Relaxed structures from a DFT study of these cases:
- (cyclopentadienyl)tris(dimethylamido)hafnium adsorbed on a full inhibitor layer of iodoethane (bound by EtI → C2H5* + I*; 2.7 per nm²) on bare Cu(111)
- the reaction HfCp(NMe2)3 → C11H22HfN3* + H* (by C-H scission; HfCp(NMe2)3 = (cyclopentadienyl)tris(dimethylamido)hafnium) at a full inhibitor layer of iodoethane (bound by EtI → C2H5* + I*; 2.7 per nm²) on bare Cu(111)
- the reaction HfCp(NMe2)3 → Hf(C5H5)(NMe2)2* + NMe2* (HfCp(NMe2)3 = (cyclopentadienyl)tris(dimethylamido)hafnium) at a full inhibitor layer of iodoethane (bound by EtI → C2H5* + I*; 2.7 per nm²) on bare Cu(111)
- the reaction [I]* + HfCp(NMe2)3 → NMe2* + [I]Hf(C5H5)(NMe2)2 (HfCp(NMe2)3 = (cyclopentadienyl)tris(dimethylamido)hafnium) at a full inhibitor layer of iodoethane (bound by EtI → C2H5* + I*; 2.7 per nm²) on bare Cu(111)
- (cyclopentadienyl)tris(dimethylamido)hafnium adsorbed on a full inhibitor layer of iodoethane (bound by EtI → C2H5* + I*; 2.7 per nm²), less one molecule per cell, on bare Cu(111)
- the reaction HfCp(NMe2)3 → C11H22HfN3* + H* (by C-H scission; HfCp(NMe2)3 = (cyclopentadienyl)tris(dimethylamido)hafnium) at a full inhibitor layer of iodoethane (bound by EtI → C2H5* + I*; 2.7 per nm²), less one molecule per cell, on bare Cu(111)

They can include metastable forms and reference structures, such as a clean host or a free molecule. Learned potentials proposed many of the starting structures, and made any amorphous part.

A slab (C19Cu108H43HfI4N3), relaxed in r2SCAN+rVV10 with the first 54 atoms held:
178
Lattice="13.0813 0 0 -6.5407 11.3288 0 0 0 30" pbc="T T F"
Cu 2.907 0 6
Cu 7.267 0 6
Cu 11.628 0 6
Cu 0.727 1.259 6
Cu 5.087 1.259 6
Cu 9.448 1.259 6
Cu -1.454 2.518 6
Cu 2.907 2.518 6
Cu 7.267 2.518 6
Cu 0.727 3.776 6
Cu 5.087 3.776 6
Cu 9.448 3.776 6
Cu -1.454 5.035 6
Cu 2.907 5.035 6
Cu 7.267 5.035 6
Cu -3.634 6.294 6
Cu 0.727 6.294 6
Cu 5.087 6.294 6
Cu -1.454 7.553 6
Cu 2.907 7.553 6
Cu 7.267 7.553 6
Cu -3.634 8.811 6
Cu 0.727 8.811 6
Cu 5.087 8.811 6
Cu -5.814 10.07 6
Cu -1.453 10.07 6
Cu 2.907 10.07 6
Cu 1.454 0 8.056
Cu 5.814 0 8.056
Cu 10.174 0 8.056
Cu -0.727 1.259 8.056
Cu 3.634 1.259 8.056
Cu 7.994 1.259 8.056
Cu 1.454 2.518 8.056
Cu 5.814 2.518 8.056
Cu 10.174 2.518 8.056
Cu -0.727 3.776 8.056
Cu 3.634 3.776 8.056
Cu 7.994 3.776 8.056
Cu -2.907 5.035 8.056
Cu 1.454 5.035 8.056
Cu 5.814 5.035 8.056
Cu -0.727 6.294 8.056
Cu 3.634 6.294 8.056
Cu 7.994 6.294 8.056
Cu -2.907 7.553 8.056
Cu 1.454 7.553 8.056
Cu 5.814 7.553 8.056
Cu -5.087 8.811 8.056
Cu -0.727 8.811 8.056
Cu 3.634 8.811 8.056
Cu -2.907 10.07 8.056
Cu 1.454 10.07 8.056
Cu 5.814 10.07 8.056
Cu 10.896 1.246 10.078
Cu 2.198 1.26 10.13
Cu 6.539 1.257 10.096
Cu -0.006 2.508 10.054
Cu 4.359 2.492 10.102
Cu 8.723 2.49 10.118
Cu 2.172 3.766 10.077
Cu 6.516 3.764 10.12
Cu 10.882 3.785 10.118
Cu -0.015 5.045 10.117
Cu 4.357 5.032 10.105
Cu 8.715 5.023 10.101
Cu -2.186 6.285 10.076
Cu 2.184 6.271 10.112
Cu 6.545 6.272 10.098
Cu -0.005 7.542 10.102
Cu 4.35 7.546 10.099
Cu 8.72 7.543 10.144
Cu -2.186 8.798 10.147
Cu 2.188 8.818 10.119
Cu 6.548 8.802 10.099
Cu -0.001 10.047 10.098
Cu 4.367 10.047 10.106
Cu -4.368 10.064 10.072
Cu -2.193 11.307 10.099
Cu 2.167 11.318 10.106
Cu 6.513 11.304 10.133
Cu 5.061 1.234 12.114
Cu 0.693 1.296 12.078
Cu -1.438 2.535 12.074
Cu 7.251 2.481 12.136
Cu 0.682 3.76 12.074
Cu 7.261 5.017 12.14
Cu 0.735 6.248 12.144
Cu -3.614 6.287 12.147
Cu 5.079 6.259 12.102
Cu -1.47 7.522 12.15
Cu 2.934 7.54 12.129
Cu 7.294 7.523 12.14
Cu 0.735 8.797 12.14
Cu 5.112 8.813 12.124
Cu -1.449 10.024 12.143
Cu 0.748 11.309 12.102
Cu 11.606 0.014 12.214
Cu 9.491 1.237 12.162
Cu 2.888 2.537 12.206
Cu 5.047 3.735 12.156
Cu 9.462 3.739 12.151
Cu 2.885 4.978 12.158
Cu -1.484 5.065 12.206
Cu -3.682 8.878 12.187
Cu -5.81 10.088 12.156
Cu 2.951 10.073 12.162
Cu -3.662 11.324 12.153
C 10.144 0.022 13.924
C 3.611 3.794 13.915
C -2.078 6.118 13.94
C -4.412 10.148 13.905
H 9.417 0.823 14.161
H 4.682 3.851 14.188
H 3.236 4.803 14.17
H -3.146 6.232 14.195
H -1.632 7.097 14.187
H -5.481 10.261 14.164
H 3.059 10.431 14.209
H -3.989 11.137 14.161
I 5.902 0.023 14.361
I 7.97 3.729 14.401
I 1.497 7.492 14.385
I 5.777 7.464 14.362
H 11.888 1.108 14.695
H 3.322 1.783 14.739
H 1.853 2.769 14.735
H -0.406 4.947 14.742
H -2.727 9.032 14.74
H -1.957 4.103 14.792
H -4.252 8.135 14.754
H 5.49 10.677 14.812
C 11.331 0.185 14.883
C 2.938 2.797 14.869
C -1.478 5.079 14.9
C -3.806 9.125 14.87
H 10.97 0.213 15.918
H 3.136 3.084 15.908
H -1.619 5.405 15.939
H -3.979 9.437 15.908
H 3.779 5.696 16.254
H 1.501 10.11 16.304
H 1.461 4.873 16.401
H -1.651 7.889 16.542
H 3.804 8.763 16.478
H -0.486 9.212 16.636
C -1.143 8.581 17.234
C 2.067 9.945 17.208
C 3.729 5.881 17.34
C 3.291 9.245 17.299
C 1.496 5.09 17.481
H 4.426 6.687 17.571
H -1.927 9.222 17.67
H 4.096 4.969 17.837
H 0.476 5.304 17.806
N 2.387 6.201 17.766
H 1.83 4.171 17.987
H -1.826 6.286 18.337
N -0.411 7.86 18.25
C 1.724 10.4 18.504
C 3.708 9.266 18.649
Hf 1.604 7.866 18.653
H 0.837 10.96 18.763
C -1.331 7.018 18.997
H 4.599 8.804 19.051
C 2.739 9.981 19.396
H -2.131 7.615 19.463
H -0.812 6.469 19.782
H 2.713 5.464 20.401
H 2.768 10.164 20.46
N 1.569 7.204 20.577
H 0.389 8.861 21.116
C 2.234 6.068 21.172
C 0.908 8.015 21.578
H 1.522 5.429 21.717
H 3.005 6.375 21.896
H 0.151 7.435 22.129
H 1.614 8.418 22.321

A slab (C19Cu108H43HfI4N3), relaxed in r2SCAN+rVV10 with the first 54 atoms held:
178
Lattice="13.0813 0 0 -6.5407 11.3288 0 0 0 30" pbc="T T F"
Cu 2.907 0 6
Cu 7.267 0 6
Cu 11.628 0 6
Cu 0.727 1.259 6
Cu 5.087 1.259 6
Cu 9.448 1.259 6
Cu -1.454 2.518 6
Cu 2.907 2.518 6
Cu 7.267 2.518 6
Cu 0.727 3.776 6
Cu 5.087 3.776 6
Cu 9.448 3.776 6
Cu -1.454 5.035 6
Cu 2.907 5.035 6
Cu 7.267 5.035 6
Cu -3.634 6.294 6
Cu 0.727 6.294 6
Cu 5.087 6.294 6
Cu -1.454 7.553 6
Cu 2.907 7.553 6
Cu 7.267 7.553 6
Cu -3.634 8.811 6
Cu 0.727 8.811 6
Cu 5.087 8.811 6
Cu -5.814 10.07 6
Cu -1.453 10.07 6
Cu 2.907 10.07 6
Cu 1.454 0 8.056
Cu 5.814 0 8.056
Cu 10.174 0 8.056
Cu -0.727 1.259 8.056
Cu 3.634 1.259 8.056
Cu 7.994 1.259 8.056
Cu 1.454 2.518 8.056
Cu 5.814 2.518 8.056
Cu 10.174 2.518 8.056
Cu -0.727 3.776 8.056
Cu 3.634 3.776 8.056
Cu 7.994 3.776 8.056
Cu -2.907 5.035 8.056
Cu 1.454 5.035 8.056
Cu 5.814 5.035 8.056
Cu -0.727 6.294 8.056
Cu 3.634 6.294 8.056
Cu 7.994 6.294 8.056
Cu -2.907 7.553 8.056
Cu 1.454 7.553 8.056
Cu 5.814 7.553 8.056
Cu -5.087 8.811 8.056
Cu -0.727 8.811 8.056
Cu 3.634 8.811 8.056
Cu -2.907 10.07 8.056
Cu 1.454 10.07 8.056
Cu 5.814 10.07 8.056
Cu 10.896 1.246 10.074
Cu 2.199 1.26 10.127
Cu 6.539 1.257 10.093
Cu -0.006 2.507 10.051
Cu 4.359 2.493 10.099
Cu 8.723 2.49 10.115
Cu 2.173 3.766 10.074
Cu 6.516 3.764 10.117
Cu 10.881 3.784 10.115
Cu -0.015 5.045 10.113
Cu 4.358 5.033 10.102
Cu 8.715 5.023 10.099
Cu -2.186 6.285 10.07
Cu 2.184 6.271 10.109
Cu 6.544 6.273 10.096
Cu -0.005 7.542 10.098
Cu 4.349 7.547 10.097
Cu 8.72 7.541 10.14
Cu -2.185 8.797 10.142
Cu 2.188 8.818 10.117
Cu 6.549 8.803 10.097
Cu -0.001 10.047 10.095
Cu 4.367 10.047 10.102
Cu -4.368 10.064 10.067
Cu -2.194 11.308 10.096
Cu 2.168 11.319 10.102
Cu 6.514 11.303 10.129
Cu 5.059 1.234 12.109
Cu 0.694 1.297 12.073
Cu -1.438 2.534 12.069
Cu 7.249 2.481 12.131
Cu 9.461 3.737 12.146
Cu 0.683 3.76 12.069
Cu 7.26 5.018 12.134
Cu 0.733 6.247 12.138
Cu -3.61 6.285 12.144
Cu 5.078 6.261 12.098
Cu -1.472 7.519 12.145
Cu 2.932 7.541 12.127
Cu 7.296 7.523 12.135
Cu 0.732 8.797 12.134
Cu 5.112 8.815 12.12
Cu -1.452 10.024 12.136
Cu 0.748 11.309 12.094
Cu 11.608 0.016 12.206
Cu 9.493 1.233 12.158
Cu 2.888 2.537 12.201
Cu 5.044 3.736 12.153
Cu 2.885 4.979 12.151
Cu -1.485 5.062 12.196
Cu -3.68 8.875 12.175
Cu -5.806 10.089 12.154
Cu 2.951 10.074 12.157
Cu -3.665 11.322 12.151
C 10.126 0.023 13.92
C 3.619 3.8 13.912
C -2.093 6.127 13.932
C -4.422 10.172 13.908
H 9.394 0.816 14.163
H 4.688 3.872 14.184
H 3.23 4.804 14.166
H -3.16 6.238 14.19
H -1.648 7.105 14.183
H -5.49 10.282 14.17
H 3.051 10.426 14.204
H -4 11.16 14.169
I 5.906 0.011 14.351
I 7.966 3.727 14.394
I 1.483 7.492 14.379
I 5.786 7.47 14.357
H 11.854 1.129 14.695
H 3.37 1.788 14.741
H 1.877 2.739 14.723
H -0.417 4.953 14.723
H -4.257 8.151 14.735
H -2.731 9.049 14.722
H -1.967 4.106 14.77
H 5.494 10.7 14.779
C 11.319 0.191 14.871
C 2.96 2.793 14.864
C -1.489 5.082 14.883
C -3.81 9.139 14.859
H 10.967 0.193 15.91
H 3.144 3.089 15.904
H -1.628 5.402 15.924
H -3.977 9.441 15.9
H 3.783 5.706 16.258
H 1.493 10.101 16.324
H 1.466 4.879 16.356
H -1.642 7.884 16.531
H 3.8 8.761 16.498
H -0.495 9.219 16.656
C -1.152 8.574 17.237
C 2.056 9.931 17.23
C 3.716 5.874 17.345
C 3.282 9.234 17.32
C 1.479 5.086 17.438
H 4.409 6.675 17.602
H 0.454 5.303 17.745
H -1.948 9.199 17.673
H 4.073 4.953 17.835
N 2.367 6.189 17.754
H 1.798 4.16 17.943
H -1.828 6.263 18.328
N -0.425 7.847 18.254
C 1.707 10.378 18.527
Hf 1.59 7.846 18.659
C 3.694 9.248 18.672
H 0.817 10.933 18.787
C -1.346 6.999 18.991
H 4.585 8.787 19.074
H -2.154 7.59 19.449
C 2.72 9.955 19.42
H -0.828 6.455 19.782
H 2.617 5.382 20.354
H 2.745 10.131 20.486
N 1.545 7.163 20.576
C 2.156 5.98 21.14
H 0.436 8.854 21.16
C 0.913 7.971 21.597
H 1.41 5.355 21.656
H 2.93 6.231 21.883
H 0.128 7.407 22.124
H 1.631 8.317 22.357

A slab (C8Cu108H20I4), relaxed in r2SCAN+rVV10 with the first 54 atoms held:
140
Lattice="13.0813 0 0 -6.5407 11.3288 0 0 0 22.5" pbc="T T F"
Cu 2.907 0 6
Cu 7.267 0 6
Cu 11.628 0 6
Cu 0.727 1.259 6
Cu 5.087 1.259 6
Cu 9.448 1.259 6
Cu -1.454 2.518 6
Cu 2.907 2.518 6
Cu 7.267 2.518 6
Cu 0.727 3.776 6
Cu 5.087 3.776 6
Cu 9.448 3.776 6
Cu -1.454 5.035 6
Cu 2.907 5.035 6
Cu 7.267 5.035 6
Cu -3.634 6.294 6
Cu 0.727 6.294 6
Cu 5.087 6.294 6
Cu -1.454 7.553 6
Cu 2.907 7.553 6
Cu 7.267 7.553 6
Cu -3.634 8.811 6
Cu 0.727 8.811 6
Cu 5.087 8.811 6
Cu -5.814 10.07 6
Cu -1.453 10.07 6
Cu 2.907 10.07 6
Cu 1.454 0 8.056
Cu 5.814 0 8.056
Cu 10.174 0 8.056
Cu -0.727 1.259 8.056
Cu 3.634 1.259 8.056
Cu 7.994 1.259 8.056
Cu 1.454 2.518 8.056
Cu 5.814 2.518 8.056
Cu 10.174 2.518 8.056
Cu -0.727 3.776 8.056
Cu 3.634 3.776 8.056
Cu 7.994 3.776 8.056
Cu -2.907 5.035 8.056
Cu 1.454 5.035 8.056
Cu 5.814 5.035 8.056
Cu -0.727 6.294 8.056
Cu 3.634 6.294 8.056
Cu 7.994 6.294 8.056
Cu -2.907 7.553 8.056
Cu 1.454 7.553 8.056
Cu 5.814 7.553 8.056
Cu -5.087 8.811 8.056
Cu -0.727 8.811 8.056
Cu 3.634 8.811 8.056
Cu -2.907 10.07 8.056
Cu 1.454 10.07 8.056
Cu 5.814 10.07 8.056
Cu 13.07 -0.001 10.147
Cu 2.169 1.231 10.102
Cu 6.545 1.248 10.097
Cu 10.889 1.231 10.11
Cu -0.006 2.513 10.068
Cu 4.345 2.509 10.076
Cu 8.715 2.509 10.078
Cu 2.16 3.776 10.101
Cu 6.544 3.774 10.101
Cu 10.888 3.784 10.1
Cu 4.348 5.038 10.103
Cu 8.712 5.037 10.122
Cu -2.182 6.287 10.076
Cu 2.169 6.277 10.078
Cu 6.535 6.284 10.082
Cu -4.354 7.547 10.149
Cu 0.006 7.538 10.118
Cu 4.363 7.549 10.118
Cu -2.189 8.807 10.13
Cu 2.176 8.806 10.12
Cu 6.542 8.8 10.117
Cu -4.369 10.061 10.069
Cu -0.006 10.061 10.083
Cu 4.357 10.055 10.073
Cu -2.187 11.307 10.109
Cu 2.174 11.318 10.119
Cu -0.014 5.005 10.18
Cu 7.269 0.011 12.126
Cu 0.678 1.293 12.148
Cu 5.058 1.263 12.098
Cu 9.444 1.267 12.141
Cu 2.92 2.496 12.095
Cu 7.212 2.512 12.135
Cu 11.602 2.504 12.056
Cu 5.062 3.746 12.096
Cu 9.428 3.762 12.114
Cu 2.907 4.989 12.132
Cu 7.252 5.022 12.14
Cu 5.073 6.28 12.135
Cu -1.465 7.549 12.112
Cu 2.904 7.544 12.105
Cu 7.271 7.546 12.138
Cu 0.725 8.793 12.147
Cu 5.097 8.843 12.15
Cu -5.776 10.071 12.133
Cu 2.935 10.077 12.148
Cu 0.705 3.703 12.238
Cu -1.498 5.063 12.221
Cu -3.592 6.309 12.182
Cu 0.72 6.263 12.157
Cu -3.652 8.87 12.206
Cu -1.444 10.068 12.156
Cu -3.625 11.307 12.157
Cu 5.056 11.277 12.209
C 4.322 10.01 13.914
C -4.407 10.193 13.903
C 0.967 2.487 13.978
C -2.414 5.73 13.998
H 0.935 1.391 14.126
H -5.494 10.264 14.104
H 9.595 5.942 14.174
H 4.751 9.022 14.166
H 3.25 9.875 14.153
H -4.033 11.201 14.167
H 1.98 2.766 14.295
H -2.325 4.69 14.33
I 8.607 2.539 14.374
I 2.339 6.3 14.364
I 6.521 6.331 14.39
I 0.088 10.172 14.396
H -1.548 7.668 14.545
H -1.079 2.783 14.683
H -4.042 8.168 14.681
H 10.965 0.686 14.79
H 5.959 11.151 14.839
C -0.061 3.099 14.931
H -0.04 4.189 14.906
H -0.542 6.299 14.949
C -1.576 6.634 14.893
C -3.817 9.211 14.918
C 4.877 11.031 14.916
H -2.737 9.323 14.981
H -1.98 6.653 15.913
H -4.231 9.404 15.915
H 4.661 10.703 15.94
H 0.139 2.793 15.965

A slab (C19Cu108H43HfI4N3), relaxed in r2SCAN+rVV10 with the first 54 atoms held:
178
Lattice="13.0813 0 0 -6.5407 11.3288 0 0 0 30" pbc="T T F"
Cu 2.907 0 6
Cu 7.267 0 6
Cu 11.628 0 6
Cu 0.727 1.259 6
Cu 5.087 1.259 6
Cu 9.448 1.259 6
Cu -1.454 2.518 6
Cu 2.907 2.518 6
Cu 7.267 2.518 6
Cu 0.727 3.776 6
Cu 5.087 3.776 6
Cu 9.448 3.776 6
Cu -1.454 5.035 6
Cu 2.907 5.035 6
Cu 7.267 5.035 6
Cu -3.634 6.294 6
Cu 0.727 6.294 6
Cu 5.087 6.294 6
Cu -1.454 7.553 6
Cu 2.907 7.553 6
Cu 7.267 7.553 6
Cu -3.634 8.811 6
Cu 0.727 8.811 6
Cu 5.087 8.811 6
Cu -5.814 10.07 6
Cu -1.453 10.07 6
Cu 2.907 10.07 6
Cu 1.454 0 8.056
Cu 5.814 0 8.056
Cu 10.174 0 8.056
Cu -0.727 1.259 8.056
Cu 3.634 1.259 8.056
Cu 7.994 1.259 8.056
Cu 1.454 2.518 8.056
Cu 5.814 2.518 8.056
Cu 10.174 2.518 8.056
Cu -0.727 3.776 8.056
Cu 3.634 3.776 8.056
Cu 7.994 3.776 8.056
Cu -2.907 5.035 8.056
Cu 1.454 5.035 8.056
Cu 5.814 5.035 8.056
Cu -0.727 6.294 8.056
Cu 3.634 6.294 8.056
Cu 7.994 6.294 8.056
Cu -2.907 7.553 8.056
Cu 1.454 7.553 8.056
Cu 5.814 7.553 8.056
Cu -5.087 8.811 8.056
Cu -0.727 8.811 8.056
Cu 3.634 8.811 8.056
Cu -2.907 10.07 8.056
Cu 1.454 10.07 8.056
Cu 5.814 10.07 8.056
Cu 13.064 0.001 10.132
Cu 2.164 1.23 10.091
Cu 6.548 1.247 10.101
Cu 10.889 1.238 10.113
Cu -0.009 2.516 10.072
Cu 4.337 2.508 10.059
Cu 8.701 2.513 10.102
Cu 2.156 3.779 10.106
Cu 6.546 3.771 10.099
Cu 10.885 3.79 10.114
Cu 4.355 5.021 10.128
Cu 8.714 5.033 10.122
Cu -2.18 6.288 10.073
Cu 2.167 6.279 10.081
Cu 6.534 6.285 10.077
Cu -0.002 7.534 10.124
Cu 4.36 7.544 10.121
Cu -4.354 7.558 10.129
Cu -2.188 8.797 10.142
Cu 2.18 8.801 10.12
Cu 6.528 8.798 10.097
Cu -4.366 10.058 10.058
Cu -0.005 10.056 10.078
Cu 4.354 10.057 10.07
Cu -2.171 11.322 10.114
Cu 2.178 11.32 10.119
Cu -0.007 4.998 10.184
Cu 0.659 1.274 12.124
Cu 5.067 1.265 12.138
Cu 9.44 1.27 12.14
Cu 2.893 2.5 12.071
Cu 11.592 2.53 12.078
Cu 5.075 3.746 12.129
Cu 9.433 3.783 12.149
Cu 2.914 4.989 12.141
Cu 7.262 5.05 12.129
Cu -3.616 6.304 12.128
Cu 5.084 6.28 12.143
Cu -1.457 7.525 12.149
Cu 2.905 7.529 12.118
Cu 7.267 7.569 12.105
Cu 0.733 8.774 12.128
Cu -5.805 10.073 12.086
Cu -1.432 10.072 12.143
Cu 2.93 10.07 12.146
Cu -3.607 11.321 12.109
Cu 0.739 11.318 12.119
Cu 7.232 2.519 12.204
Cu -1.488 5.076 12.232
Cu 0.74 6.242 12.162
Cu 5.083 8.845 12.151
Cu -3.669 8.903 12.219
Cu 5.047 11.283 12.204
Cu 0.697 3.692 12.288
H 5.731 2.504 13.103
C -2.279 6.49 13.882
C 4.35 10.013 13.926
C -4.313 10.053 13.915
H 1.036 1.241 14.022
C 1.12 2.347 13.961
H -4.015 11.112 14.05
H -3.369 6.552 14.073
H -1.936 7.524 14.081
H -5.41 10.074 14.065
H 2.179 2.531 14.195
H 4.704 8.999 14.184
H 3.272 9.965 14.165
I 8.807 2.51 14.45
I 2.384 6.25 14.449
I 6.602 6.564 14.438
I 0.154 10.04 14.419
H 4.071 3.319 14.521
H 11.225 0.697 14.74
H -0.801 2.757 14.909
H -1.998 4.577 14.9
C 4.992 10.994 14.916
H 6.082 10.962 14.878
H 4.284 0.81 15.005
C -1.685 5.618 14.982
H -0.596 5.657 14.963
C 0.265 2.892 15.102
H -4.052 8.257 15.137
C -3.732 9.298 15.115
H -2.641 9.321 15.115
C 4.796 3.363 15.331
H 0.443 3.954 15.259
H 5.405 4.26 15.41
H 4.694 10.74 15.942
C 4.084 1.226 16
H 0.495 2.374 16.045
H -2.01 5.982 15.967
H 3.023 1.481 16.069
H -4.076 9.757 16.052
N 4.918 2.416 16.196
H 8.634 4.874 16.622
H 4.321 0.471 16.748
H 7.128 0.828 17.055
H 7.074 5.357 17.27
H 9.698 2.792 17.448
C 8.004 4.84 17.52
H -0.259 10.676 17.497
H 4.623 5.613 17.848
C 6.854 0.187 17.911
N 7.758 3.467 17.927
H 2.81 3.647 17.857
Hf 5.879 2.758 18.16
C 9.005 2.824 18.3
H 8.51 5.408 18.314
H 1.254 11.123 18.319
H 8.837 1.804 18.642
C 3.596 3.777 18.586
C 4.561 4.818 18.579
N 6.087 0.921 18.913
H 9.501 3.378 19.11
C 3.857 2.946 19.693
C 5.415 4.631 19.693
H -1.448 10.564 19.69
C 5.707 0.083 20.022
H 3.31 2.053 19.956
H 6.254 5.254 19.962
C 4.991 3.462 20.371
H 0.05 10.995 20.523
H 5.138 0.652 20.756
H 5.451 3.044 21.254

A slab (C19Cu108H43HfI4N3), relaxed in r2SCAN+rVV10 with the first 54 atoms held:
178
Lattice="13.0813 0 0 -6.5407 11.3288 0 0 0 30" pbc="T T F"
Cu 2.907 0 6
Cu 7.267 0 6
Cu 11.628 0 6
Cu 0.727 1.259 6
Cu 5.087 1.259 6
Cu 9.448 1.259 6
Cu -1.454 2.518 6
Cu 2.907 2.518 6
Cu 7.267 2.518 6
Cu 0.727 3.776 6
Cu 5.087 3.776 6
Cu 9.448 3.776 6
Cu -1.454 5.035 6
Cu 2.907 5.035 6
Cu 7.267 5.035 6
Cu -3.634 6.294 6
Cu 0.727 6.294 6
Cu 5.087 6.294 6
Cu -1.454 7.553 6
Cu 2.907 7.553 6
Cu 7.267 7.553 6
Cu -3.634 8.811 6
Cu 0.727 8.811 6
Cu 5.087 8.811 6
Cu -5.814 10.07 6
Cu -1.453 10.07 6
Cu 2.907 10.07 6
Cu 1.454 0 8.056
Cu 5.814 0 8.056
Cu 10.174 0 8.056
Cu -0.727 1.259 8.056
Cu 3.634 1.259 8.056
Cu 7.994 1.259 8.056
Cu 1.454 2.518 8.056
Cu 5.814 2.518 8.056
Cu 10.174 2.518 8.056
Cu -0.727 3.776 8.056
Cu 3.634 3.776 8.056
Cu 7.994 3.776 8.056
Cu -2.907 5.035 8.056
Cu 1.454 5.035 8.056
Cu 5.814 5.035 8.056
Cu -0.727 6.294 8.056
Cu 3.634 6.294 8.056
Cu 7.994 6.294 8.056
Cu -2.907 7.553 8.056
Cu 1.454 7.553 8.056
Cu 5.814 7.553 8.056
Cu -5.087 8.811 8.056
Cu -0.727 8.811 8.056
Cu 3.634 8.811 8.056
Cu -2.907 10.07 8.056
Cu 1.454 10.07 8.056
Cu 5.814 10.07 8.056
Cu 4.351 2.506 10.038
Cu 2.173 1.24 10.118
Cu 6.539 1.243 10.111
Cu 10.894 1.234 10.099
Cu 0 2.505 10.067
Cu 8.718 2.51 10.072
Cu 2.171 3.769 10.112
Cu 6.533 3.76 10.108
Cu 10.893 3.788 10.109
Cu -0.015 5.012 10.148
Cu 4.353 5.027 10.116
Cu 8.715 5.028 10.113
Cu -2.186 6.288 10.073
Cu 2.171 6.283 10.079
Cu 6.533 6.287 10.072
Cu -0.006 7.537 10.115
Cu 4.36 7.549 10.126
Cu 8.718 7.546 10.134
Cu -2.192 8.796 10.136
Cu 2.179 8.802 10.123
Cu 6.534 8.812 10.131
Cu -4.372 10.064 10.066
Cu -0.007 10.057 10.077
Cu 4.361 10.062 10.069
Cu -2.189 11.315 10.118
Cu 2.175 11.308 10.121
Cu 0.003 0.01 10.167
Cu 5.069 1.258 12.129
Cu 9.444 1.26 12.107
Cu 2.94 2.496 12.115
Cu 7.252 2.493 12.134
Cu 11.606 2.523 12.058
Cu 5.072 3.747 12.133
Cu 9.442 3.765 12.13
Cu 2.899 5.013 12.14
Cu 7.265 5.008 12.105
Cu 0.722 6.266 12.136
Cu 5.078 6.291 12.134
Cu -1.476 7.528 12.145
Cu 2.917 7.537 12.135
Cu 7.245 7.547 12.134
Cu 0.734 8.784 12.121
Cu -1.451 10.058 12.14
Cu -3.635 11.285 12.145
Cu 0.721 11.314 12.132
Cu 0.706 1.334 12.232
Cu 0.691 3.742 12.163
Cu -1.503 5.075 12.222
Cu -3.63 6.294 12.151
Cu -3.681 8.854 12.183
Cu 5.076 8.855 12.171
Cu 2.947 10.048 12.162
Cu -5.782 10.073 12.169
Cu 5.082 11.304 12.172
H 4.359 2.517 13.097
C -2.14 6.204 13.947
C -4.421 10.227 13.931
C 4.197 10.327 13.936
C 0.904 2.366 14.036
H 11.087 0.021 14.159
H 0.922 3.465 14.155
H -3.208 6.353 14.19
H -1.676 7.178 14.183
H 3.121 10.389 14.183
H -5.477 10.456 14.164
H -3.905 11.179 14.165
H 1.909 2.066 14.363
I 8.666 2.398 14.428
I 6.541 6.051 14.419
I 2.197 6.301 14.442
I -0.006 9.932 14.431
H -1.155 2.088 14.721
H -0.513 5.013 14.805
H -4.478 8.233 14.82
H -2.871 8.969 14.825
H 5.927 9.268 14.779
H -2.092 4.22 14.864
C -1.582 5.181 14.945
H 4.425 8.361 14.853
C -3.938 9.175 14.932
C 4.848 9.363 14.927
C -0.137 1.821 15.017
H -0.096 0.731 15.088
H 4.234 1.718 15.222
H 4.119 3.917 15.163
H 5.953 1.37 15.442
C 5.035 1.659 15.959
H 0.025 2.221 16.028
H -1.716 5.544 15.974
H -4.099 9.523 15.962
H 4.688 9.711 15.957
C 4.695 3.984 16.086
H 8.939 5.041 16.519
N 5.225 2.947 16.63
H 4.769 4.953 16.566
H 4.799 0.894 16.701
H 7.654 1.151 17.082
H 10.142 2.942 17.173
H 7.492 5.502 17.395
H 0.264 10.975 17.428
C 8.465 5.012 17.508
C 7.411 0.437 17.885
N 8.321 3.643 17.972
C 9.617 3.014 18.134
H 9.074 5.611 18.201
H 1.823 11.327 18.209
H 9.516 2.011 18.547
Hf 6.479 3 18.478
H 10.25 3.601 18.815
H 3.476 4.097 18.823
H 5.424 5.946 18.773
N 6.713 1.084 18.995
C 4.377 4.082 19.417
C 5.411 5.052 19.38
H -0.762 10.659 19.683
C 6.42 0.143 20.048
C 4.742 3.089 20.345
C 6.417 4.657 20.294
H 0.799 11.011 20.432
H 7.336 5.185 20.495
H 4.172 2.203 20.577
H 5.912 0.632 20.878
C 6.01 3.432 20.879
H 6.571 2.863 21.604
